Relaxed surfaces of Mg3N18Hf2Zr7Li12 (C2/m)

Miller indices refer to the conventional cell with roughly a = 5.6 Å, b = 9.7 Å, c = 16.1 Å, beta = 96.7°. A slab's termination, or an adsorbate's site, needn't be the most stable one. Unless it was free, the lattice is the bulk crystal's, which may come from another functional.

A (001) slab (2 Hf, 12 Li, 3 Mg, 18 N and 7 Zr atoms), relaxed in r2SCAN with the first 15 atoms held:
42
Lattice="5.6254 0 0 -2.8127 4.8717 0 0 0 29.73" pbc="T T F"
Li 3.749 0.001 12.955
Li 0.936 1.622 12.955
Li -1.873 3.248 12.955
N 2.807 1.634 13.829
N 0.011 3.248 13.829
N 2.807 4.862 13.829
Zr 4.687 1.623 15.044
Hf 1.875 3.247 15.038
Zr -0.938 4.871 15.044
N 0.944 1.635 16.247
N 3.737 3.248 16.249
N 0.944 4.86 16.249
Mg 0 0 17.592
Mg 2.807 1.627 17.592
Mg 0.005 3.245 17.592
Li 3.75 0 7.505
Li 0.937 1.624 7.505
Li -1.875 3.248 7.505
N 0 0 8.379
N 2.813 1.625 8.379
N 0 3.248 8.379
Zr 4.688 1.623 9.596
Zr 1.875 3.247 9.595
Zr -0.938 4.871 9.596
N 3.75 0.001 10.817
N 0.938 1.624 10.817
N -1.875 3.248 10.817
Li 2.811 1.626 11.688
Li 0.003 3.248 11.688
Li 2.811 4.87 11.688
N 1.868 0.012 18.932
N -0.924 1.624 18.932
N 1.868 3.236 18.934
Zr 3.75 0 20.14
Hf 0.937 1.623 20.142
Zr -1.875 3.247 20.14
N 0.005 0.009 21.349
N 2.802 1.624 21.349
N 0.005 3.238 21.349
Li 1.875 0 22.226
Li -0.938 1.623 22.226
Li 1.875 3.248 22.226

A (11-1) slab (6 Hf, 36 Li, 9 Mg, 54 N and 21 Zr atoms), relaxed in r2SCAN:
126
Lattice="5.6254 0 0 1.8753 16.3238 0 0 0 29.2483" pbc="T T F"
Li 0.975 7.755 7.033
Li 2.769 5.19 7.125
N 2.247 3.437 7.511
Li 5.48 10.912 7.559
Zr 0.573 2.229 7.888
N 5.538 9.005 7.974
N 4.434 1.044 8.145
N 2.077 6.768 8.242
Zr 3.788 7.977 8.444
Mg 4.6 16.141 8.57
Li 1.229 4.83 8.679
N 2.782 14.715 8.693
N 4.979 12.264 8.949
Zr 3.42 2.702 9.024
Li 3.034 11.397 9.023
Hf 6.648 13.616 8.985
N 5.41 3.616 9.121
N 1.639 1.371 9.504
Li 4.817 10.262 9.523
N 2.899 9.39 9.617
Zr 0.956 8.187 9.737
Mg 5.503 0.08 9.845
Li 2.759 6.037 10.138
N 4.674 7.048 10.051
N 5.675 15.002 10.111
Li 4.669 4.947 10.324
Zr 3.781 13.821 10.282
N 1.94 12.611 10.525
N 2.672 4.049 10.682
Li 5.724 11.8 10.796
Hf 0.796 2.845 10.924
Li 1.932 10.548 10.973
N 5.695 9.675 11.177
N 4.639 1.613 11.296
Zr 3.754 8.476 11.49
Mg 2.801 0.365 11.556
N 1.869 7.298 11.618
Li 5.621 6.431 11.805
N 2.877 15.294 11.755
Li 1.841 5.204 12.071
Zr 6.603 14.17 12.073
N 5.568 4.368 12.232
N 4.759 12.933 12.225
Zr 3.681 3.152 12.404
Li 2.88 12.105 12.353
Li 4.735 10.878 12.612
N 1.807 1.968 12.739
N 2.833 10.003 12.78
Zr 6.571 8.817 13.007
Mg 5.616 0.664 13.05
N 4.685 7.615 13.258
N 5.656 15.633 13.319
Li 2.777 6.735 13.441
Hf 3.787 14.454 13.581
Li 4.637 5.513 13.66
N 1.927 13.254 13.789
N 2.755 4.688 13.866
Li 5.652 12.421 13.978
Zr 0.89 3.473 14.05
Li 1.889 11.193 14.213
N 4.648 2.31 14.376
N 5.63 10.314 14.385
Mg 2.813 0.969 14.624
Zr 3.75 9.131 14.624
N 1.87 7.949 14.863
N 2.852 15.952 14.872
Li 5.612 7.069 15.035
Zr 6.611 14.79 15.198
Li 1.849 5.842 15.27
N 4.745 13.575 15.382
N 5.574 5.009 15.46
Li 2.863 12.749 15.588
Hf 3.714 3.808 15.667
Li 4.724 11.527 15.808
N 1.845 2.629 15.929
N 2.815 10.647 15.99
Mg 5.635 1.275 16.198
Zr 6.556 9.446 16.241
N 4.668 8.26 16.469
N 5.694 16.295 16.51
Li 2.765 7.385 16.636
Zr 3.82 15.11 16.844
Li 4.62 6.158 16.896
N 2.742 5.329 17.024
N 1.933 13.895 17.016
Zr 0.898 4.092 17.175
Li 5.66 13.058 17.177
Li 1.88 11.832 17.443
N 4.623 2.968 17.494
N 5.632 10.964 17.63
Mg 2.825 1.573 17.692
Zr 3.747 9.786 17.759
N 0.986 0.326 17.952
N 1.806 8.588 18.072
Li 5.569 7.714 18.276
Hf 6.704 15.417 18.324
Li 1.777 6.463 18.452
N 4.829 14.213 18.566
N 5.561 5.652 18.723
Li 2.832 13.316 18.924
Zr 3.719 4.441 18.967
N 1.826 3.26 19.137
Li 4.742 12.225 19.11
N 2.827 11.215 19.197
Mg 5.748 1.859 19.403
Zr 6.545 10.076 19.512
N 4.602 8.873 19.631
N 3.987 0.568 19.744
Li 2.683 8 19.725
N 2.091 14.647 20.127
Li 4.467 6.865 20.225
Zr 4.081 15.56 20.225
Hf 0.853 4.647 20.264
N 2.522 5.998 20.299
N 4.718 3.548 20.556
Li 6.272 13.433 20.57
Mg 2.9 2.122 20.678
Zr 3.712 10.285 20.805
N 5.423 11.495 21.006
N 1.191 0.895 21.104
N 1.963 9.257 21.274
Zr 6.928 16.033 21.36
Li 2.021 7.351 21.689
N 5.254 14.825 21.737
Li 4.731 13.072 22.123
Li 6.526 10.507 22.215

A (021) slab (6 Hf, 36 Li, 9 Mg, 54 N and 21 Zr atoms), relaxed in r2SCAN with the first 49 atoms held:
126
Lattice="5.6254 0 0 0.9379 16.7227 0 0 0 28.8085" pbc="T T F"
Li 3.752 4.437 11.791
Li 0.939 10.127 11.829
Mg 3.751 16.251 11.988
Li 5.628 5.649 12.16
Li 2.814 11.34 12.194
N 0.944 0.815 12.374
N 3.751 6.484 12.415
N 0.944 12.174 12.46
Zr 4.689 1.964 12.736
Zr 1.875 7.652 12.77
Zr 4.687 13.339 12.804
N 2.807 3.13 13.08
N 5.625 8.819 13.126
N 2.806 14.488 13.167
Li 0.937 3.963 13.346
Li 3.748 9.654 13.38
Mg 0.938 15.775 13.553
Li 2.812 5.176 13.712
Li 5.624 10.867 13.749
N 3.757 0.335 13.949
N 0.938 6.011 13.968
N 3.739 11.704 14.004
Zr 1.876 1.492 14.289
Zr 4.688 7.179 14.324
Hf 1.875 12.86 14.357
N 5.62 2.651 14.653
N 2.813 8.346 14.679
N 5.639 14.017 14.709
Li 3.75 3.491 14.897
Li 0.939 9.182 14.932
Mg 3.751 15.303 15.101
Li 5.625 4.702 15.269
Li 2.814 10.393 15.305
N 3.75 5.538 15.522
N 0.944 11.234 15.548
N 1.863 16.59 15.492
Hf 4.688 1.024 15.845
Zr 1.875 6.706 15.877
Zr 4.687 12.393 15.912
N 2.824 2.18 16.197
N 5.626 7.873 16.233
N 2.806 13.549 16.252
Li 0.94 3.017 16.452
Li 3.751 8.708 16.489
Mg 0.938 14.832 16.648
Li 2.815 4.23 16.821
Li 5.627 9.921 16.855
N 4.695 16.119 17.034
N 0.938 5.065 17.075
Li 1.879 9.312 6.84
Li 4.613 15.285 7.027
Li 0.588 6.156 7.569
Li 3.448 11.974 7.56
N 0.762 8.068 7.66
N 3.543 13.86 7.701
N 3.514 2.092 7.922
Zr 1.822 3.17 8.241
N 2.915 10.187 8.189
Zr 4.616 8.922 8.281
N 5.707 4.446 8.371
Zr 1.722 14.63 8.367
N 5.588 15.775 8.619
Li 4.093 5.565 8.771
Li 1.322 11.281 8.81
Mg 2.962 0.454 9.098
N 0.973 1.749 9.408
Zr 4.64 2.885 9.406
N 3.702 7.456 9.361
N 0.854 13.106 9.405
Zr 1.759 8.429 9.508
Hf 4.552 14.161 9.535
N 2.782 4.082 9.928
N 5.583 9.749 9.943
N 2.732 15.392 10.031
Li 0.831 5.021 10.109
Li 3.58 10.739 10.102
Mg 6.512 16.705 10.439
Li 2.766 6.072 10.605
Li 5.541 11.769 10.632
N 3.738 1.228 10.917
N 0.96 6.987 10.899
N 3.747 12.632 10.968
Hf 1.826 2.478 11.226
Zr 4.638 8.122 11.232
Zr 1.837 13.76 11.28
N 5.639 3.614 11.622
N 2.797 9.297 11.586
N 5.612 14.94 11.686
N 3.744 10.748 17.168
Zr 1.914 0.611 17.304
Zr 4.731 6.216 17.374
Zr 1.873 11.92 17.356
N 5.613 1.705 17.747
N 2.778 7.381 17.793
N 5.634 13.094 17.802
Li 3.805 2.615 18.007
Li 0.925 8.231 18.038
Mg 3.794 14.431 18.093
Li 2.829 9.264 18.53
Li 5.781 3.627 18.552
N 3.77 4.586 18.713
N 0.904 10.261 18.736
N 1.932 15.639 18.66
Zr 4.803 0.27 19.057
Zr 1.978 5.926 19.118
Hf 4.65 11.31 19.092
N 2.878 1.254 19.255
N 5.668 6.892 19.296
N 2.817 12.63 19.443
Mg 0.907 13.886 19.539
Li 2.429 3.107 19.842
Li 5.13 8.648 19.896
N 3.577 9.89 20.266
N 4.613 15.248 20.309
Hf 2.9 16.511 20.256
Zr 4.744 5.426 20.36
Zr 1.816 11.084 20.399
N 0.823 4.17 20.474
N 5.734 12.261 20.749
N 0.218 0.556 20.947
Mg 4.126 13.438 20.919
N 2.988 6.288 21.009
Li 0.302 2.431 21.114
Li 3.055 8.165 21.108
Li 5.671 16.03 21.718
Li 1.856 5.055 21.805

A (010) slab (6 Hf, 36 Li, 9 Mg, 54 N and 21 Zr atoms), relaxed in r2SCAN:
126
Lattice="5.6254 0 0 -1.8748 15.9974 0 0 0 27.9947" pbc="T T F"
Li 3.787 4.774 7.349
Li -0.036 11.224 7.349
Li 0.031 5.767 7.394
Li 3.719 10.23 7.394
N 3.641 6.768 7.542
N 0.109 9.229 7.542
N 0.189 3.787 7.593
Zr 1.875 7.999 7.629
N 3.562 12.21 7.593
N 3.749 1.36 7.684
Zr 1.958 2.526 7.688
Zr 1.793 13.471 7.688
N 0.001 14.637 7.684
Mg 0 0 7.844
Zr -0.937 7.999 8.899
Hf 4.752 2.645 8.98
N 0.966 6.788 9.017
N 2.785 9.209 9.017
Hf -1.001 13.352 8.98
Mg 2.813 0 9.136
N 0.989 1.366 9.107
N 2.852 3.78 9.06
Li 1.016 4.656 9.148
Li 2.835 5.911 9.123
Li 0.915 10.086 9.123
Li 2.734 11.341 9.148
N 0.899 12.218 9.06
N 2.762 14.631 9.107
Li 3.782 4.656 10.745
Li -0.016 5.921 10.701
Li 3.767 10.076 10.701
Li -0.031 11.342 10.745
Mg 0 0 10.842
N 3.771 1.348 10.8
Zr 1.916 2.548 10.828
N 0.042 3.792 10.771
N 3.738 6.774 10.754
Zr 1.875 7.999 10.786
N 0.013 9.223 10.754
N 3.708 12.205 10.771
Zr 1.835 13.45 10.828
N -0.02 14.649 10.8
Zr 4.708 2.562 12.345
N 0.95 6.786 12.343
Zr -0.937 7.999 12.321
N 2.8 9.211 12.343
Zr -0.957 13.435 12.345
Mg 2.813 0 12.403
N 0.97 1.349 12.381
N 2.821 3.777 12.374
Li 0.937 4.662 12.366
Li 2.827 5.912 12.374
Li 0.923 10.086 12.374
Li 2.814 11.335 12.366
N 0.93 12.22 12.374
N 2.781 14.648 12.381
Mg 0 0 13.997
N 3.749 1.356 13.997
Hf 1.893 2.578 13.997
N 0.047 3.781 13.997
Li 3.783 4.652 13.997
Li -0.005 5.92 13.997
N 3.743 6.784 13.997
Zr 1.875 7.999 13.997
N 0.008 9.214 13.997
Li 3.756 10.078 13.997
Li -0.033 11.345 13.997
N 3.704 12.216 13.997
Hf 1.857 13.419 13.997
N 0.002 14.642 13.997
Mg 2.813 0 15.592
N 0.97 1.349 15.614
Zr 4.708 2.562 15.65
N 2.821 3.777 15.62
Li 0.937 4.662 15.629
Li 2.827 5.912 15.621
Li 0.923 10.086 15.621
Li 2.814 11.335 15.629
N 0.93 12.22 15.62
Zr -0.957 13.435 15.65
N 2.781 14.648 15.614
N 0.95 6.786 15.652
Zr -0.937 7.999 15.674
N 2.8 9.211 15.652
Mg 0 0 17.153
N 3.771 1.348 17.194
Zr 1.916 2.548 17.166
N 0.042 3.792 17.224
Li 3.782 4.656 17.25
N 3.738 6.774 17.241
Zr 1.875 7.999 17.208
N 0.013 9.223 17.241
Li -0.031 11.342 17.25
N 3.708 12.205 17.224
Zr 1.835 13.45 17.166
N -0.02 14.649 17.194
Li -0.016 5.921 17.293
Li 3.767 10.076 17.293
Li 1.016 4.656 18.847
Li 2.734 11.341 18.847
Mg 2.813 0 18.859
N 0.989 1.366 18.887
N 2.852 3.78 18.935
Li 2.835 5.911 18.872
Li 0.915 10.086 18.872
N 0.899 12.218 18.935
N 2.762 14.631 18.887
Hf 4.752 2.645 19.015
N 0.966 6.788 18.978
N 2.785 9.209 18.978
Hf -1.001 13.352 19.015
Zr -0.937 7.999 19.095
Mg 0 0 20.151
N 3.749 1.36 20.311
Zr 1.958 2.526 20.307
Zr 1.793 13.471 20.307
N 0.001 14.637 20.311
N 0.189 3.787 20.402
Zr 1.875 7.999 20.365
N 3.562 12.21 20.402
N 3.641 6.768 20.452
N 0.109 9.229 20.452
Li 3.787 4.774 20.646
Li 0.031 5.767 20.601
Li 3.719 10.23 20.601
Li -0.036 11.224 20.646
